Relaxed point defects in Zr2Ni3 (Cmcm)

Each is one defect in a periodic cell, named by the atoms that it adds and removes. Nearby atoms may have rearranged, and its site needn't be the most stable one. Unless it was free, the lattice is the bulk crystal's, which may come from another functional.

One Zr vacancy (Ni48Zr31, net moment 0.2 μB), relaxed in r2SCAN:
79
Lattice="0 -9.3853 0 0 4.6926 9.1344 -14.0411 0 0" pbc="T T T"
Ni -14.028 -8.059 1.143
Zr -8.593 -8.08 1.143
Zr -5.446 -8.109 1.143
Ni -11.233 -7.88 1.143
Ni -2.836 -7.899 1.143
Ni -12.673 -5.909 1.143
Zr -1.317 -5.771 1.143
Ni -7.065 -5.56 1.143
Ni -10.26 -5.456 1.143
Ni -4.062 -5.549 1.143
Zr -8.888 -3.429 1.143
Zr -5.567 -3.399 1.143
Ni -2.896 -3.251 1.143
Ni -0.097 -3.249 1.143
Zr -12.41 -1.149 1.143
Zr -1.514 -1.071 1.143
Ni -7.013 -0.896 1.143
Ni -4.139 -0.918 1.143
Ni -9.897 -0.803 1.143
Zr -12.425 -3.833 3.115
Ni -11.217 -6.159 3.295
Ni -2.816 -6.082 3.374
Zr -8.611 -5.929 3.38
Zr -5.455 -5.922 3.389
Ni -7.065 -3.737 3.416
Ni -4.196 -3.708 3.397
Zr -1.57 -3.613 3.411
Ni -13.971 -1.503 3.399
Ni -11.166 -1.499 3.402
Ni -2.833 -1.375 3.423
Zr -8.549 -1.278 3.413
Zr -5.426 -1.228 3.433
Ni -9.926 0.903 3.398
Ni -7.015 0.948 3.418
Zr -12.488 1.036 3.412
Ni -4.139 0.986 3.417
Zr -1.546 1.085 3.443
Ni -14.013 -6.096 3.487
Ni -9.861 -3.733 3.531
Ni -13.997 -3.434 5.6
Zr -12.457 -5.889 5.729
Zr -1.527 -5.851 5.715
Ni -9.865 -5.763 5.676
Ni -7.018 -5.683 5.682
Ni -4.148 -5.69 5.672
Zr -5.463 -3.456 5.706
Ni -11.258 -3.448 5.661
Ni -2.843 -3.368 5.698
Zr -12.457 -1.196 5.691
Zr -1.527 -1.158 5.705
Ni -9.865 -1.07 5.745
Ni -7.018 -0.99 5.738
Ni -4.148 -0.997 5.748
Zr -8.602 1.201 5.662
Zr -5.463 1.237 5.715
Ni -2.843 1.325 5.722
Zr -8.602 -3.491 5.759
Ni -11.258 1.245 5.759
Ni -13.997 1.259 5.82
Ni -14.013 -1.403 7.933
Ni -9.861 0.96 7.89
Ni -9.926 -3.789 8.022
Zr -12.488 -3.657 8.008
Ni -7.015 -3.744 8.003
Ni -4.139 -3.707 8.003
Zr -1.546 -3.607 7.977
Ni -2.816 -1.389 8.047
Zr -8.611 -1.236 8.04
Zr -5.455 -1.23 8.031
Ni -7.065 0.956 8.004
Ni -4.196 0.985 8.023
Zr -1.57 1.08 8.01
Ni -13.971 3.189 8.021
Ni -11.166 3.194 8.018
Ni -2.833 3.318 7.997
Zr -8.549 3.415 8.007
Zr -5.426 3.465 7.987
Ni -11.217 -1.467 8.125
Zr -12.425 0.86 8.305

One Ni vacancy (Ni47Zr32, net moment 0.1 μB), relaxed in r2SCAN:
79
Lattice="0 -9.3853 0 0 4.6926 9.1344 -14.0411 0 0" pbc="T T T"
Zr -8.975 -8.191 1.142
Zr -5.608 -8.107 1.142
Ni -2.891 -7.978 1.142
Ni -0.028 -8.035 1.142
Zr -12.399 -5.878 1.142
Zr -1.517 -5.798 1.142
Ni -4.148 -5.667 1.142
Ni -9.851 -5.591 1.142
Ni -6.983 -5.648 1.142
Ni -11.233 -3.38 1.142
Zr -8.531 -3.448 1.142
Zr -5.431 -3.44 1.142
Ni -14.033 -3.323 1.142
Ni -2.839 -3.327 1.142
Zr -12.498 -1.15 1.142
Ni -9.873 -1.168 1.142
Zr -1.579 -1.099 1.142
Ni -7.103 -0.89 1.142
Ni -4.18 -0.915 1.142
Ni -14.003 -6.104 3.412
Ni -11.141 -6.096 3.406
Ni -2.82 -6.051 3.428
Zr -8.528 -5.98 3.404
Zr -5.41 -5.925 3.433
Ni -9.876 -3.75 3.387
Ni -6.99 -3.752 3.422
Ni -4.157 -3.696 3.439
Zr -12.486 -3.619 3.411
Zr -1.557 -3.589 3.435
Ni -14.031 -1.388 3.43
Ni -2.858 -1.37 3.425
Ni -11.194 -1.335 3.405
Zr -8.581 -1.244 3.431
Zr -5.476 -1.232 3.409
Ni -7.078 0.966 3.401
Ni -4.185 0.978 3.384
Zr -12.443 1.089 3.407
Zr -1.557 1.096 3.411
Ni -9.863 0.976 3.583
Zr -12.463 -5.807 5.706
Zr -1.541 -5.799 5.706
Ni -9.858 -5.684 5.689
Ni -6.995 -5.655 5.7
Ni -4.151 -5.658 5.732
Zr -8.565 -3.462 5.655
Zr -5.452 -3.438 5.725
Ni -14.012 -3.322 5.748
Ni -11.201 -3.338 5.663
Ni -2.845 -3.322 5.73
Zr -12.463 -1.114 5.712
Zr -1.541 -1.106 5.712
Ni -9.858 -0.992 5.73
Ni -6.995 -0.963 5.718
Ni -4.151 -0.966 5.686
Zr -5.452 1.254 5.693
Ni -14.012 1.37 5.67
Ni -2.845 1.371 5.688
Zr -8.565 1.23 5.763
Ni -11.201 1.355 5.755
Ni -9.863 -3.717 7.835
Ni -7.078 -3.727 8.017
Ni -4.185 -3.715 8.034
Zr -12.443 -3.603 8.011
Zr -1.557 -3.597 8.007
Ni -14.003 -1.411 8.006
Ni -11.141 -1.404 8.012
Ni -2.82 -1.359 7.99
Zr -8.528 -1.287 8.014
Zr -5.41 -1.233 7.985
Ni -9.876 0.942 8.031
Ni -6.99 0.941 7.996
Ni -4.157 0.997 7.979
Zr -12.486 1.074 8.007
Zr -1.557 1.104 7.983
Ni -14.031 3.305 7.988
Ni -2.858 3.322 7.993
Ni -11.194 3.357 8.013
Zr -8.581 3.448 7.987
Zr -5.476 3.461 8.009
